Relaxed structures from a DFT study of trifluoroacetylacetone (enol) adsorbed on α-cristobalite SiO2(101) with 2.4 OSiMe3 and 2.4 OH per nm²

They can include metastable forms and reference structures, such as a clean host or a free molecule. Learned potentials proposed many of the starting structures, and made any amorphous part.

A slab (C12H48O64Si36), relaxed in r2SCAN+rVV10 with the first 40 atoms held:
160
Lattice="12.8567 0 0 -2.0524 12.6918 0 0 0 29" pbc="T T F"
H 7.08 2.814 5
H 3.353 5.987 5
H -0.375 9.16 5
H 8.755 12.333 5
H 1.73 0.184 5.474
H 10.859 3.357 5.474
H 7.132 6.53 5.474
H 3.405 9.703 5.474
O 5.86 1.102 6.332
O 2.133 4.275 6.332
O 11.262 7.448 6.332
O 7.535 10.621 6.332
Si 6.589 2.542 6.355
Si 2.862 5.715 6.355
Si -0.866 8.888 6.355
Si 8.264 12.061 6.355
Si 2.254 0.294 6.843
O 9.267 0.518 6.773
Si 11.383 3.467 6.843
O 5.539 3.691 6.773
Si 7.656 6.64 6.843
O 1.812 6.864 6.773
Si 3.929 9.813 6.843
O 10.941 10.037 6.773
O 0 2.816 6.898
O 9.129 5.989 6.898
O 5.402 9.162 6.898
O 1.675 12.335 6.898
Si 5.232 0.017 7.345
O 2.383 1.84 7.29
Si 1.505 3.19 7.345
O 11.512 5.013 7.29
Si 10.634 6.363 7.345
O 7.785 8.186 7.29
Si 6.907 9.536 7.345
O 4.058 11.358 7.29
O 7.806 2.577 7.414
O 4.078 5.75 7.414
O 0.351 8.923 7.414
O 9.48 12.096 7.414
Si 9.104 1.722 7.835
Si 5.377 4.892 7.846
Si 1.649 8.069 7.839
O 10.411 2.671 7.866
O 6.681 5.845 7.866
O 2.957 9.015 7.865
Si 10.778 11.235 7.854
O -0.774 12.19 7.865
O 5.281 0.634 8.837
O 10.677 7.001 8.828
O 6.936 10.15 8.846
O 1.519 3.801 8.851
O 8.882 1.124 9.311
O 5.18 4.295 9.333
O 1.43 7.486 9.324
O 10.587 10.64 9.345
O 9.617 5.064 10.217
O 2.124 11.402 10.233
Si 4.842 0.182 10.321
O 0.492 1.884 10.303
Si 10.254 6.548 10.317
O 5.884 8.22 10.259
Si 6.513 9.707 10.341
Si 1.126 3.369 10.36
O 11.097 0.579 10.654
O 7.378 3.768 10.724
O 3.637 6.937 10.666
Si 9.599 1.161 10.753
Si 5.865 4.321 10.796
Si 2.14 7.525 10.771
O -0.109 10.097 10.786
Si -1.618 10.667 10.828
O 3.734 1.208 10.888
O 9.142 7.561 10.901
O 5.402 10.715 10.945
O 0.027 4.372 10.996
O 6.114 0.227 11.31
Si 12.552 0.881 11.295
O 9.683 2.67 11.337
O 2.423 3.428 11.321
Si 8.876 4.067 11.258
O 11.541 6.596 11.285
Si 5.106 7.224 11.272
O 7.778 9.754 11.338
Si 1.392 10.422 11.3
O 5.912 5.829 11.39
O 2.21 9.027 11.374
O -1.553 12.179 11.407
O 8.729 0.237 11.736
Si 3.645 2.507 11.847
O 5.008 3.375 11.777
O 1.287 6.59 11.759
O 10.35 9.744 11.809
Si 5.32 12.058 11.849
Si -0.079 5.735 11.867
Si 9.004 8.85 11.875
O 12.451 1.484 12.798
O 8.908 4.68 12.758
O 5.048 7.831 12.776
O 1.431 11.061 12.791
H 12.075 2.362 12.912
H 8.468 5.521 12.915
H 4.668 8.707 12.901
H 1.082 11.949 12.918
O 3.4 1.999 13.352
O -0.303 5.417 13.428
O 8.73 8.332 13.365
H 0.024 8.502 13.418
O 5.144 11.688 13.403
H 7.685 2.127 13.629
H 11.192 8.223 13.842
H 5.993 1.738 13.945
H 3.88 4.981 14.126
C -0.643 8.157 14.213
H 9.9 0.306 14.287
H 6.405 9.875 14.347
C 7.001 1.686 14.36
H 0.945 3.637 14.402
H 6.89 6.042 14.437
H 2.276 6.831 14.509
H 5.261 4.016 14.645
Si -0.155 6.442 14.743
Si 5.452 12.626 14.753
Si 3.203 2.696 14.855
C 4.22 4.258 14.872
Si 8.107 8.139 14.888
H -0.539 8.864 15.04
H 0.864 2.002 15.058
C 1.387 2.958 15.133
H 8.502 5.646 15.072
C 7.67 6.347 15.143
H 5.677 8.481 15.138
C 6.552 9.131 15.129
C 7.275 12.632 15.143
H 7.038 2.318 15.251
C 1.609 6.536 15.323
H 7.664 11.651 15.415
H 1.974 5.6 15.74
H 10.574 5.673 15.75
H 4.195 4.754 15.845
H 3.395 11.788 15.815
H 9.681 9.748 15.906
H 3.358 0.514 16.009
H 9.521 0.618 15.979
H 4.89 1.385 16.129
C 3.808 1.501 16.142
H 1.204 3.366 16.131
C 11.618 5.707 16.063
H 7.238 6.239 16.143
H 1.686 7.302 16.101
H 10.274 8.103 16.128
C 9.378 8.719 16.119
H 6.597 9.654 16.086
C 4.44 11.874 16.119
H 11.934 4.681 16.268
H 4.796 10.872 16.357
H 11.675 6.269 16.998
H 4.477 12.472 17.033
H 3.523 1.859 17.135
H 8.946 8.701 17.123
